Relaxed structures: R-3m Ba2NF(10-14) on Fm-3m Ar(100)

2 cells of Ba2NF(10-14) on 5 of Ar(100), with [20-2-1] along [01-3]; the film is strained by +2.9% and +2.1% in the plane and −1.1% along its normal. The learned potential PET-MAD placed the film on the substrate, for up to three pairs of terminations. DFT then relaxed up to 6 Å on each side of the interface, with the rest of the substrate held and the rest of the film rigid, and the same atoms of each slab alone.

The interface (35 Ar, 32 Ba, 16 F and 16 N atoms), relaxed in r2SCAN+rVV10:
99
Lattice="3.6603 7.3206 0 -7.3206 3.6603 0 0 0 53.76" pbc="T T F"
Ar -3.716 3.652 7.242
Ar -0.056 3.652 7.242
Ar -3.716 7.312 7.242
Ar -0.056 7.312 7.242
Ar 3.604 7.312 7.242
Ar -1.859 1.823 9.982
Ar -5.52 5.484 9.982
Ar -1.859 5.484 9.982
Ar 1.801 5.484 9.982
Ar -1.859 9.144 9.982
Ar 0 0 12.71
Ar -3.66 3.66 12.71
Ar 0 3.66 12.71
Ar -3.66 7.321 12.71
Ar 0 7.321 12.71
Ar -1.83 1.83 15.298
Ar -5.49 5.49 15.298
Ar -1.83 5.49 15.298
Ar 1.83 5.49 15.298
Ar -1.83 9.151 15.298
Ar 0 0 17.886
Ar -3.66 3.66 17.886
Ar 0 3.66 17.886
Ar -3.66 7.321 17.886
Ar 0 7.321 17.886
Ar -1.712 1.824 20.606
Ar -5.371 5.508 20.638
Ar -1.728 5.489 20.596
Ar 1.933 5.461 20.631
Ar -1.734 9.149 20.624
Ar 0.131 7.257 23.247
Ar -7.184 3.684 23.258
Ar -3.458 3.692 23.251
Ar 0.207 3.623 23.52
Ar -3.474 7.364 23.527
Ba 0.59 1.503 26.739
Ba -3.065 3.337 26.761
F 0.103 4.25 26.908
Ba 2.578 5.576 26.902
F -3.591 6.108 26.898
Ba -1.088 7.415 26.9
N 1.784 8.173 27.059
N -1.873 9.98 27.061
F 0.747 1.738 29.459
F -2.914 3.575 29.471
N 2.548 5.377 29.542
N -1.115 7.2 29.549
Ba -0.135 4.611 29.607
Ba -3.795 6.442 29.606
Ba 1.566 8.041 29.584
Ba -2.096 9.873 29.587
Ba 2.53 5.27 32.303
Ba -1.13 7.1 32.303
Ba 0.75 1.902 32.436
Ba -2.91 3.733 32.436
N -0.191 4.494 32.374
N -3.852 6.324 32.374
F 1.638 8.149 32.37
F -2.023 9.979 32.37
Ba -0.201 4.383 35.096
Ba -3.861 6.213 35.096
Ba -1.981 1.016 35.228
N 0.738 1.776 35.166
Ba -5.641 2.846 35.228
N -2.922 3.607 35.166
F 2.567 5.432 35.163
F -1.094 7.262 35.163
Ba 0.728 1.666 37.889
Ba -2.932 3.496 37.889
F -0.165 4.545 37.955
Ba 2.608 5.619 38.021
F -3.825 6.375 37.955
Ba -1.052 7.449 38.021
N 1.667 8.21 37.959
N -1.993 10.04 37.959
F 0.765 1.828 40.748
F -2.896 3.658 40.748
Ba 1.658 8.1 40.681
Ba -2.003 9.93 40.681
Ba -0.123 4.732 40.813
N 2.596 5.493 40.751
Ba -3.783 6.562 40.813
N -1.064 7.323 40.751
Ba 2.564 5.447 43.504
Ba -1.096 7.277 43.504
Ba 0.881 2.057 43.604
Ba -2.78 3.888 43.604
N -0.097 4.697 43.615
N -3.758 6.527 43.615
F -1.963 1.003 43.668
F -5.623 2.833 43.668
N 0.688 1.856 46.121
N -2.972 3.686 46.121
Ba -0.135 4.552 46.252
F 2.574 5.588 46.301
Ba -3.795 6.382 46.252
F -1.086 7.418 46.301
Ba -1.84 1.281 46.425
Ba -5.501 3.111 46.425

The strained slab of R-3m Ba2NF(10-14) alone (32 Ba, 16 F and 16 N atoms), relaxed in r2SCAN+rVV10:
64
Lattice="3.6603 7.3206 0 -7.3206 3.6603 0 0 0 33.6" pbc="T T F"
Ba 0.648 1.54 6.997
Ba -3.006 3.384 7.002
F -0.445 4.601 7.145
Ba 2.719 5.55 7.138
F -4.108 6.421 7.148
Ba -0.936 7.395 7.134
N 1.633 8.315 7.302
N -2.033 10.129 7.301
F 0.756 1.801 9.698
F -2.907 3.64 9.699
N 2.591 5.418 9.772
N -1.067 7.249 9.775
Ba 1.647 8.062 9.821
Ba -2.015 9.894 9.82
Ba -0.076 4.652 9.854
Ba -3.734 6.481 9.855
Ba 2.579 5.347 12.54
Ba -1.081 7.177 12.54
N -0.142 4.57 12.61
N -3.803 6.4 12.61
F 1.686 8.226 12.607
F -1.974 10.056 12.607
Ba 0.799 1.979 12.673
Ba -2.861 3.809 12.673
Ba -0.152 4.46 15.333
Ba -3.812 6.29 15.333
N 0.787 1.853 15.403
N -2.874 3.683 15.403
F 2.616 5.508 15.399
F -1.045 7.339 15.399
Ba -1.932 1.092 15.465
Ba -5.593 2.922 15.465
Ba 0.777 1.743 18.125
Ba -2.883 3.573 18.125
F -0.116 4.622 18.192
F -3.776 6.452 18.192
N 1.716 8.287 18.195
N -1.944 10.117 18.195
Ba 2.657 5.696 18.258
Ba -1.003 7.526 18.258
Ba 1.706 8.176 20.918
Ba -1.954 10.006 20.918
F 0.813 1.904 20.985
F -2.847 3.735 20.985
N 2.645 5.569 20.988
N -1.015 7.4 20.988
Ba -0.074 4.809 21.05
Ba -3.734 6.639 21.05
Ba 2.613 5.523 23.741
Ba -1.047 7.354 23.741
Ba 0.93 2.134 23.841
Ba -2.731 3.964 23.841
F -1.914 1.08 23.905
F -5.574 2.91 23.905
N -0.048 4.774 23.851
N -3.709 6.604 23.851
N 0.737 1.933 26.358
N -2.923 3.763 26.358
Ba -0.086 4.629 26.488
F 2.623 5.664 26.538
Ba -3.746 6.459 26.488
F -1.037 7.494 26.538
Ba -1.791 1.358 26.662
Ba -5.452 3.188 26.662
